Relaxed structures: SrO3

Shear strain was applied to SrO3 between [100] and [010]. The strain is the decrease of the right angle between them, in hundredths of a radian. Only the atoms relaxed in the strained cells.

SrO3 (Aea2), relaxed in r2SCAN+D4 (our DFT code):
{"group": "Aea2", "cell": {"a": 5.832, "b": 6.533, "c": 5.928}, "sites": [["O", "4a", 0, 0, 0.4729], ["O", "8b", 0.1193, 0.1439, 0.6174], ["Sr", "4a", 0, 0, 0.0009]]}

SrO3 (Aea2), relaxed in WC (SIESTA):
{"group": "Aea2", "cell": {"a": 5.886, "b": 6.477, "c": 5.966}, "sites": [["O", "4a", 0, 0, 0.4736], ["O", "8b", 0.1238, 0.1441, 0.6186], ["Sr", "4a", 0, 0, 0.9977]]}

SrO3 (Aea2), +1.5% shear strain between [100] and [010], relaxed in r2SCAN (our DFT code):
{"group": "C2", "cell": {"a": 6.528, "b": 5.952, "c": 5.867, "beta": 90.86}, "sites": [["O", "2a", 0, 0.5261, 0], ["O", "2b", 0, 0.027, 0.5], ["O", "4c", 0.1421, 0.3821, 0.8812], ["O", "4c", 0.1441, 0.8833, 0.6213], ["Sr", "2a", 0, 0.9991, 0], ["Sr", "2b", 0, 0.4999, 0.5]]}

SrO3 (Aea2), +1.5% shear strain between [100] and [010], relaxed in PBEsol (our DFT code):
{"group": "C2", "cell": {"a": 6.463, "b": 5.927, "c": 5.864, "beta": 90.86}, "sites": [["O", "2a", 0, 0.526, 0], ["O", "2b", 0, 0.0268, 0.5], ["O", "4c", 0.1418, 0.382, 0.8794], ["O", "4c", 0.1437, 0.8831, 0.6231], ["Sr", "2a", 0, 0.9996, 0], ["Sr", "2b", 0, 0.5003, 0.5]]}

SrO3 (Aea2), +1.5% shear strain between [100] and [010], relaxed in r2SCAN+D4 (our DFT code):
{"group": "C2", "cell": {"a": 6.529, "b": 5.931, "c": 5.833, "beta": 90.86}, "sites": [["O", "2a", 0, 0.5265, 0], ["O", "2b", 0, 0.0274, 0.5], ["O", "4c", 0.1429, 0.3819, 0.8818], ["O", "4c", 0.1448, 0.8832, 0.6207], ["Sr", "2a", 0, 0.9989, 0], ["Sr", "2b", 0, 0.4998, 0.5]]}

SrO3 (Aea2), +1.5% shear strain between [100] and [010], relaxed in WC (SIESTA):
{"group": "C2", "cell": {"a": 6.476, "b": 5.966, "c": 5.887, "beta": 90.86}, "sites": [["O", "2a", 0, 0.5259, 0], ["O", "2b", 0, 0.0268, 0.5], ["O", "4c", 0.1431, 0.3807, 0.8774], ["O", "4c", 0.1451, 0.8821, 0.6251], ["Sr", "2a", 0, 0.0018, 0], ["Sr", "2b", 0, 0.5027, 0.5]]}

SrO3 (Aea2), +3% shear strain between [100] and [010], relaxed in r2SCAN (our DFT code):
{"group": "C2", "cell": {"a": 6.529, "b": 5.952, "c": 5.868, "beta": 91.72}, "sites": [["O", "2a", 0, 0.5256, 0], ["O", "2b", 0, 0.0275, 0.5], ["O", "4c", 0.1412, 0.3814, 0.8824], ["O", "4c", 0.1451, 0.8839, 0.6226], ["Sr", "2a", 0, 0.9987, 0], ["Sr", "2b", 0, 0.5004, 0.5]]}

SrO3 (Aea2), +3% shear strain between [100] and [010], relaxed in PBEsol (our DFT code):
{"group": "C2", "cell": {"a": 6.464, "b": 5.927, "c": 5.865, "beta": 91.72}, "sites": [["O", "2a", 0, 0.5255, 0], ["O", "2b", 0, 0.0273, 0.5], ["O", "4c", 0.1408, 0.3813, 0.8806], ["O", "4c", 0.1447, 0.8837, 0.6244], ["Sr", "2a", 0, 0.9992, 0], ["Sr", "2b", 0, 0.5009, 0.5]]}

SrO3 (Aea2), +3% shear strain between [100] and [010], relaxed in r2SCAN+D4 (our DFT code):
{"group": "C2", "cell": {"a": 6.53, "b": 5.931, "c": 5.833, "beta": 91.72}, "sites": [["O", "2a", 0, 0.5259, 0], ["O", "2b", 0, 0.0279, 0.5], ["O", "4c", 0.1419, 0.3813, 0.8831], ["O", "4c", 0.1458, 0.8839, 0.622], ["Sr", "2a", 0, 0.9984, 0], ["Sr", "2b", 0, 0.5003, 0.5]]}

SrO3 (Aea2), +3% shear strain between [100] and [010], relaxed in WC (SIESTA):
{"group": "C2", "cell": {"a": 6.477, "b": 5.966, "c": 5.888, "beta": 91.72}, "sites": [["O", "2a", 0, 0.5255, 0], ["O", "2b", 0, 0.0273, 0.5], ["O", "4c", 0.142, 0.3801, 0.8787], ["O", "4c", 0.1461, 0.8827, 0.6265], ["Sr", "2a", 0, 0.0014, 0], ["Sr", "2b", 0, 0.5031, 0.5]]}

SrO3 (Aea2), +4.5% shear strain between [100] and [010], relaxed in r2SCAN (our DFT code):
{"group": "C2", "cell": {"a": 6.53, "b": 5.952, "c": 5.869, "beta": 92.58}, "sites": [["O", "2a", 0, 0.5252, 0], ["O", "2b", 0, 0.0279, 0.5], ["O", "4c", 0.1402, 0.3808, 0.8836], ["O", "4c", 0.1461, 0.8845, 0.6239], ["Sr", "2a", 0, 0.9982, 0], ["Sr", "2b", 0, 0.5008, 0.5]]}

SrO3 (Aea2), +4.5% shear strain between [100] and [010], relaxed in PBEsol (our DFT code):
{"group": "C2", "cell": {"a": 6.465, "b": 5.927, "c": 5.865, "beta": 92.58}, "sites": [["O", "2a", 0, 0.5252, 0], ["O", "2b", 0, 0.0277, 0.5], ["O", "4c", 0.1398, 0.3808, 0.8819], ["O", "4c", 0.1457, 0.8842, 0.6257], ["Sr", "2a", 0, 0.9988, 0], ["Sr", "2b", 0, 0.5012, 0.5]]}

SrO3 (Aea2), +4.5% shear strain between [100] and [010], relaxed in r2SCAN+D4 (our DFT code):
{"group": "C2", "cell": {"a": 6.53, "b": 5.931, "c": 5.834, "beta": 92.58}, "sites": [["O", "2a", 0, 0.5255, 0], ["O", "2b", 0, 0.0284, 0.5], ["O", "4c", 0.141, 0.3806, 0.8843], ["O", "4c", 0.1468, 0.8845, 0.6233], ["Sr", "2a", 0, 0.9979, 0], ["Sr", "2b", 0, 0.5008, 0.5]]}

SrO3 (Aea2), +4.5% shear strain between [100] and [010], relaxed in WC (SIESTA):
{"group": "C2", "cell": {"a": 6.478, "b": 5.966, "c": 5.888, "beta": 92.58}, "sites": [["O", "2a", 0, 0.525, 0], ["O", "2b", 0, 0.0277, 0.5], ["O", "4c", 0.141, 0.3795, 0.8799], ["O", "4c", 0.1472, 0.8833, 0.6278], ["Sr", "2a", 0, 0.0009, 0], ["Sr", "2b", 0, 0.5036, 0.5]]}
